Relaxed surfaces of Cu5ZnP (P4/mmm)

Miller indices refer to the conventional cell with roughly a = 3.8 Å, c = 6.2 Å. A slab's termination, or an adsorbate's site, needn't be the most stable one. Unless it was free, the lattice is the bulk crystal's, which may come from another functional.

A (001) slab (30 Cu, 6 P and 6 Zn atoms), relaxed in r2SCAN:
42
Lattice="5.3506 0 0 0 5.3506 0 0 0 32.5814" pbc="T T F"
P 0 0 7.42
Cu 1.397 1.397 8.461
Cu 3.954 1.397 8.461
Cu 1.397 3.954 8.461
Cu 3.954 3.954 8.461
Cu 0 0 10.145
Zn 2.675 0 10.153
Zn 0 2.675 10.153
Cu 2.675 2.675 10.15
Cu 1.342 1.342 11.868
Cu 4.009 1.342 11.868
Cu 1.342 4.009 11.868
Cu 4.009 4.009 11.868
P 0 0 13.187
P 2.675 2.675 13.224
Cu 1.334 1.334 14.555
Cu 4.016 1.334 14.555
Cu 1.334 4.016 14.555
Cu 4.016 4.016 14.555
Cu 0 0 16.287
Zn 2.675 0 16.291
Zn 0 2.675 16.291
Cu 2.675 2.675 16.294
Cu 1.341 1.341 18.026
Cu 4.01 1.341 18.026
Cu 1.341 4.01 18.026
Cu 4.01 4.01 18.026
P 0 0 19.357
P 2.675 2.675 19.395
Cu 1.334 1.334 20.713
Cu 4.017 1.334 20.713
Cu 1.334 4.017 20.713
Cu 4.017 4.017 20.713
Cu 0 0 22.431
Zn 2.675 0 22.428
Zn 0 2.675 22.428
Cu 2.675 2.675 22.436
Cu 1.279 1.279 24.121
Cu 4.072 1.279 24.121
Cu 1.279 4.072 24.121
Cu 4.072 4.072 24.121
P 2.675 2.675 25.161

A (001) slab (15 Cu, 3 P and 3 Zn atoms), relaxed in r2SCAN with the first 10 atoms held:
21
Lattice="3.7835 0 0 0 3.7835 0 0 0 31.2352" pbc="T T F"
Cu 1.892 0 11.871
Cu 0 1.892 11.871
P 0 0 13.217
Cu 1.892 0 14.563
Cu 0 1.892 14.563
Cu 0 0 16.291
Zn 1.892 1.892 16.291
Cu 1.892 0 18.018
Cu 0 1.892 18.018
P 0 0 19.364
P 0 0 7.309
Cu 1.892 0 8.461
Cu 0 1.892 8.461
Cu 0 0 10.149
Zn 1.892 1.892 10.172
Cu 1.892 0 20.713
Cu 0 1.892 20.713
Cu 0 0 22.446
Zn 1.892 1.892 22.444
Cu 1.892 0 24.06
Cu 0 1.892 24.06

A (112) slab (30 Cu, 6 P and 6 Zn atoms), relaxed in r2SCAN:
42
Lattice="5.3506 0 0 0 8.1496 0 0 0 24.4799" pbc="T T F"
P 2.675 0.727 7.068
Cu 1.314 2.555 7.159
Cu 4.036 2.555 7.159
Zn 2.675 4.691 7.174
Cu 0 4.676 7.334
Cu 1.453 6.886 7.372
Cu 3.897 6.886 7.372
Cu 1.363 0.714 9.038
Cu 3.988 0.714 9.038
P 0 6.949 9.118
Zn 0 2.899 9.253
Cu 2.675 2.882 9.312
Cu 1.346 5.08 9.394
Cu 4.004 5.08 9.394
Cu 1.333 7.125 11.067
Cu 4.017 7.125 11.067
Cu 0 1.139 11.204
Zn 2.675 1.114 11.248
P 2.675 5.232 11.25
Cu 1.357 3.299 11.394
Cu 3.994 3.299 11.394
Cu 1.319 5.341 13.086
Cu 4.032 5.341 13.086
P 0 3.409 13.229
Zn 0 7.526 13.232
Cu 2.675 7.502 13.276
Cu 1.342 1.515 13.413
Cu 4.008 1.515 13.413
Cu 1.329 3.561 15.086
Cu 4.022 3.561 15.086
Zn 2.675 5.741 15.227
Cu 0 5.759 15.168
P 2.675 1.692 15.362
Cu 1.313 7.927 15.442
Cu 4.038 7.927 15.442
Cu 1.222 1.755 17.108
Cu 4.129 1.755 17.108
Cu 2.675 3.965 17.146
Zn 0 3.95 17.306
Cu 1.361 6.086 17.321
Cu 3.989 6.086 17.321
P 0 7.914 17.412
